Relaxed crystal structures

CaCrO2 (P4/mmm), relaxed in r2SCAN+U:
{"group": "P4/mmm", "cell": {"a": 3.921, "c": 3.153}, "sites": [["Ca", "1a", 0, 0, 0], ["Cr", "1d", 0.5, 0.5, 0.5], ["O", "2e", 0, 0.5, 0.5]]}

BaCrO2 (Cmcm), relaxed in r2SCAN+U:
{"group": "Cmcm", "cell": {"a": 5.966, "b": 9.343, "c": 4.814}, "sites": [["Ba", "4c", 0, 0.3498, 0.25], ["Cr", "4a", 0, 0, 0], ["O", "8g", 0.2253, 0.0899, 0.25]]}

CsCrO2 (Fdd2), relaxed in r2SCAN+U:
{"group": "Fdd2", "cell": {"a": 8.556, "b": 8.894, "c": 7.672}, "sites": [["Cs", "8a", 0, 0, 0], ["Cr", "8a", 0, 0, 0.4972], ["O", "16b", 0.0829, 0.3376, 0.8745]]}

CrRuO4 (Cmmm), relaxed in r2SCAN+U:
{"group": "Cmmm", "cell": {"a": 6.487, "b": 6.368, "c": 2.945}, "sites": [["Cr", "2a", 0, 0, 0], ["Ru", "2c", 0.5, 0, 0.5], ["O", "4g", 0.2987, 0, 0], ["O", "4j", 0, 0.1955, 0.5]]}

BaCrO2 (P4/mmm), relaxed in r2SCAN+U:
{"group": "P4/mmm", "cell": {"a": 4.053, "c": 3.791}, "sites": [["Ba", "1d", 0.5, 0.5, 0.5], ["Cr", "1a", 0, 0, 0], ["O", "2f", 0, 0.5, 0]]}

Cr2SiO4 (I-42m), relaxed in r2SCAN+U:
{"group": "I-42m", "cell": {"a": 5.342, "c": 5.81}, "sites": [["Si", "2a", 0, 0, 0], ["Cr", "4d", 0, 0.5, 0.25], ["O", "8i", 0.1758, 0.1758, 0.1649]]}

MgCrO2 (I4/mcm), relaxed in r2SCAN+U:
{"group": "I4/mcm", "cell": {"a": 5.451, "c": 5.785}, "sites": [["Mg", "4b", 0, 0.5, 0.25], ["Cr", "4c", 0, 0, 0], ["O", "8h", 0.1832, 0.6832, 0]]}
